Relaxed crystal structures

K2C2O4·H2O (C2/c), relaxed in r2SCAN+rVV10:
{"group": "C2/c", "cell": {"a": 8.8, "b": 6.24, "c": 10.457, "beta": 110.42}, "sites": [["K", "8f", 0.139, 0.1595, 0.1363], ["H", "8f", 0.0341, 0.4188, 0.6898], ["C", "8f", 0.2304, 0.3261, 0.5521], ["O", "4e", 0, 0.4857, 0.25], ["O", "8f", 0.1148, 0.2692, 0.5895], ["O", "8f", 0.1832, 0.0109, 0.4078]]}

KH2AsO4 (Fdd2), relaxed in r2SCAN+rVV10:
{"group": "Fdd2", "cell": {"a": 10.661, "b": 10.799, "c": 7.038}, "sites": [["K", "8a", 0, 0, 0.515], ["As", "8a", 0, 0, -0.0032], ["O", "16b", 0.1222, -0.0396, 0.1475], ["O", "16b", 0.04, 0.1247, -0.1275], ["H", "16b", 0.1906, 0.0281, 0.1382]]}

KOH·H2O (Cm), relaxed in r2SCAN+rVV10:
{"group": "Cm", "cell": {"a": 6.924, "b": 4.11, "c": 4.329, "beta": 86.68}, "sites": [["K", "2a", 0, 0, 0], ["O", "2a", 0.3321, 0, 0.3569], ["O", "2a", 0.6933, 0, 0.6583], ["H", "4b", 0.2796, 0.1961, 0.4798], ["H", "2a", 0.5722, 0, 0.5548]]}

KHTeO3 (P21), relaxed in r2SCAN+rVV10:
{"group": "P2_1", "cell": {"a": 4.726, "b": 4.673, "c": 8.735, "beta": 89.86}, "sites": [["K", "2a", 0.7626, 0.77, 0.1573], ["Te", "2a", 0.2566, 0.2722, 0.3421], ["O", "2a", 0.2373, 0.2214, 0.1355], ["O", "2a", 0.2495, 0.6724, 0.352], ["O", "2a", 0.6754, 0.245, 0.3543], ["H", "2a", 0.7139, 0.2239, 0.4684]]}

KHTeO3 (P1), relaxed in r2SCAN+rVV10:
{"group": "P1", "cell": {"a": 6.683, "b": 6.708, "c": 8.655, "alpha": 89.79, "beta": 89.82, "gamma": 89.04}, "sites": [["K", "1a", 0, 0, 0], ["K", "1a", 0.033, 0.4965, 0.6887], ["K", "1a", 0.4975, 0.9566, 0.6877], ["K", "1a", 0.545, 0.4574, 0.9953], ["H", "1a", 0.2771, 0.6868, 0.2629], ["H", "1a", 0.3038, 0.2306, 0.3805], ["H", "1a", 0.7531, 0.1888, 0.3522], ["H", "1a", 0.8065, 0.7337, 0.3727], ["Te", "1a", 0.0085, 0.9805, 0.5087], ["Te", "1a", 0.0098, 0.4858, 0.182], ["Te", "1a", 0.5026, 0.4908, 0.4985], ["Te", "1a", 0.5178, 0.9968, 0.1812], ["O", "1a", 0.0723, 0.9247, 0.7095], ["O", "1a", 0.2332, 0.6723, 0.1511], ["O", "1a", 0.3105, 0.1863, 0.1961], ["O", "1a", 0.3111, 0.6844, 0.4444], ["O", "1a", 0.3163, 0.2628, 0.4943], ["O", "1a", 0.4909, 0.5215, 0.7076], ["O", "1a", 0.5734, 0.0166, 0.9752], ["O", "1a", 0.7323, 0.1833, 0.2362], ["O", "1a", 0.8105, 0.6852, 0.1957], ["O", "1a", 0.8109, 0.7653, 0.4883], ["O", "1a", 0.8151, 0.1826, 0.5336], ["O", "1a", 0.9786, 0.4179, 0.9795]]}

KH3TeO4 (Pna21), relaxed in r2SCAN+rVV10:
{"group": "Pna2_1", "cell": {"a": 5.635, "b": 18.968, "c": 4.486}, "sites": [["K", "4a", 0.216, 0.1633, 0.75], ["Te", "4a", 0.7196, 0.0399, 0.217], ["O", "4a", 0.5622, 0.1248, 0.1941], ["O", "4a", 0.6619, 0.0196, 0.6228], ["O", "4a", 0.0285, 0.0919, 0.2739], ["H", "4a", 0.1553, 0.0579, 0.2285], ["O", "4a", 0.7328, 0.1959, 0.7097], ["H", "4a", 0.6848, 0.1701, 0.5299], ["H", "4a", 0.6804, 0.1676, 0.8827]]}

KH3TeO4 (P21), relaxed in r2SCAN+rVV10:
{"group": "P2_1", "cell": {"a": 4.542, "b": 5.429, "c": 9.891, "beta": 99.02}, "sites": [["K", "2a", 0.6344, 0.76, 0.1953], ["Te", "2a", 0.2026, 0.2282, 0.3728], ["O", "2a", 0.1567, 0.1222, 0.1946], ["O", "2a", 0.1943, 0.568, 0.3518], ["O", "2a", 0.7752, 0.1871, 0.392], ["H", "2a", 0.7823, 0.1512, 0.494], ["O", "2a", 0.6174, 0.3183, 0.0703], ["H", "2a", 0.462, 0.2385, 0.1133], ["H", "2a", 0.8084, 0.2422, 0.1084]]}

K2(HTeO3)2·H2O (P21), no spin, relaxed in r2SCAN+rVV10:
{"group": "P2_1", "cell": {"a": 4.628, "b": 4.901, "c": 18.536, "beta": 88.2}, "sites": [["K", "2a", 0.7509, 0.7619, 0.0743], ["Te", "2a", 0.238, 0.2528, 0.1598], ["O", "2a", 0.234, 0.1896, 0.0629], ["O", "2a", 0.2288, 0.6339, 0.1626], ["O", "2a", 0.6652, 0.2276, 0.1667], ["H", "2a", 0.6921, 0.2025, 0.221], ["K", "2a", 0.166, 0.2457, 0.4037], ["Te", "2a", 0.7075, 0.7595, 0.3044], ["O", "2a", 0.7248, 0.699, 0.4016], ["O", "2a", 0.7106, 0.1399, 0.3034], ["O", "2a", 0.2813, 0.7204, 0.3005], ["H", "2a", 0.2517, 0.6918, 0.2466], ["O", "2a", 0.2157, 0.7515, 0.4794], ["H", "2a", 1.0519, 0.7339, 0.4472], ["H", "2a", 0.3974, 0.7333, 0.4508]]}

K2(HTeO3)2·H2O (P21), relaxed in r2SCAN+rVV10:
{"group": "P2_1", "cell": {"a": 4.628, "b": 4.901, "c": 18.535, "beta": 88.2}, "sites": [["K", "2a", 0.751, 0.7619, 0.0743], ["Te", "2a", 0.238, 0.2528, 0.1598], ["O", "2a", 0.234, 0.1897, 0.0629], ["O", "2a", 0.2288, 0.634, 0.1626], ["O", "2a", 0.6652, 0.2277, 0.1667], ["H", "2a", 0.6921, 0.2025, 0.2209], ["K", "2a", 0.166, 0.2457, 0.4037], ["Te", "2a", 0.7075, 0.7596, 0.3044], ["O", "2a", 0.7248, 0.6991, 0.4015], ["O", "2a", 0.7107, 0.14, 0.3034], ["O", "2a", 0.2813, 0.7205, 0.3005], ["H", "2a", 0.2517, 0.6918, 0.2466], ["O", "2a", 0.2157, 0.7516, 0.4794], ["H", "2a", 0.0518, 0.734, 0.4472], ["H", "2a", 0.3973, 0.7334, 0.4508]]}

K2(HTeO3)2·H2O (P21), relaxed in r2SCAN:
{"group": "P2_1", "cell": {"a": 4.639, "b": 5.387, "c": 18.438, "beta": 84.82}, "sites": [["K", "2a", 0.7305, 0.765, 0.072], ["Te", "2a", 0.1972, 0.2246, 0.1575], ["O", "2a", 0.222, 0.1199, 0.0632], ["O", "2a", 0.199, 0.5682, 0.1486], ["O", "2a", 0.6171, 0.1888, 0.1697], ["H", "2a", 0.6264, 0.1568, 0.2237], ["K", "2a", 0.0827, 0.2619, 0.3936], ["Te", "2a", 0.6305, 0.7301, 0.2986], ["O", "2a", 0.6113, 0.6294, 0.394], ["O", "2a", 0.6229, 0.0726, 0.308], ["O", "2a", 0.2123, 0.6818, 0.2876], ["H", "2a", 0.2014, 0.6483, 0.2338], ["O", "2a", 0.0923, 0.8179, 0.4607], ["H", "2a", 0.9322, 0.7405, 0.438], ["H", "2a", 0.2733, 0.7433, 0.4395]]}

KHTeO3 (P21), relaxed in r2SCAN:
{"group": "P2_1", "cell": {"a": 4.788, "b": 4.776, "c": 8.762, "beta": 90.24}, "sites": [["K", "2a", 0.7648, 0.77, 0.1585], ["Te", "2a", 0.2596, 0.269, 0.3407], ["O", "2a", 0.2388, 0.2149, 0.1351], ["O", "2a", 0.2512, 0.6593, 0.3506], ["O", "2a", 0.6726, 0.2392, 0.3547], ["H", "2a", 0.7121, 0.2161, 0.4677]]}
